Cs2SnGeF2Br4 (Pm)

This crystal was modelled from CsSnFBr2 (P21/m; itself a constructed crystal) by replacing 50% of the Sn by Ge in an ordered pattern.

We optimised the atoms and lattice with plane-wave HSE06 in our DFT code, keeping the symmetry. For comparison we relaxed it with r2SCAN (our DFT code), r2SCAN+SOC (our DFT code) and the hybrid r2SCANh+SOC (our DFT code).

Computing times, on virtual CPUs of a shared AMD EPYC server
Method | k-points | One run
HSE06 (our DFT code) | 3×6×3 | 1.9 min on 2 CPUs
r2SCAN (our DFT code) | 3×6×3 | 86 s on 1 CPU
r2SCAN+SOC (our DFT code) | 3×6×3 | 73 s on 2 CPUs
r2SCANh+SOC (our DFT code) | 2×4×2 | 3.5 min on 6 CPUs
One run is the wall time to compute the 10-atom cell from scratch, at fixed geometry with those k-points, plus any analysis of its bands, orbitals and charges, which differs between methods. Semilocal runs correct the energies, forces and stresses of r2SCANh+SOC (our DFT code) for a coarse k-mesh, and a single run's time leaves them out.

A machine-learned potential finds that this structure, once disturbed, distorts and gains at least 7 meV per atom. The formation energy's elemental references include the Br2 molecule. r2SCANh is a global hybrid on r2SCAN.

The crystal is monoclinic (Pm). Its primitive cell in POSCAR format:
Cs2SnGeF2Br4
1.0
8.6719 0 0.0257
0 4.3767 0
-2.6273 0 8.5355
F Br Ge Sn Cs
2 4 1 1 2
Direct
0.1104 0.75 0.6967
0.8987 0.25 0.313
0.6055 0.75 0.3568
0.3877 0.25 0.6577
0.7929 0.75 0.9873
0.2175 0.25 0.0033
0.3129 0.75 0.8332
0.6731 0.25 0.156
0.152 0.75 0.3259
0.8493 0.25 0.6702

Sn has 4 Br at 2.99 to 3.01 and 1 F at 2.05 Å; Ge has 4 Br at 2.87 to 2.92 and 1 F at 1.82 Å.

At 0 K, HSE06 finds it unstable, with imaginary vibration at the zone centre (down to 86i cm⁻¹).

Property | HSE06 | r2SCAN | r2SCAN+SOC | r2SCANh+SOC
Band gap (eV) | 3.56 | 3.07 | 3.03 | 3.60
Formation energy (eV/atom) | −1.702 | −1.823 | −1.819 | n/a
Volume per atom (Å³) | 32.43 | 31.07 | 31.06 | 30.98
Harmonic-mean electron mass (m_e) | n/a | 0.634 | 0.631 | n/a

Local-orbital LDA in the program SIESTA disagrees on the volume per atom, giving 27.58 Å³.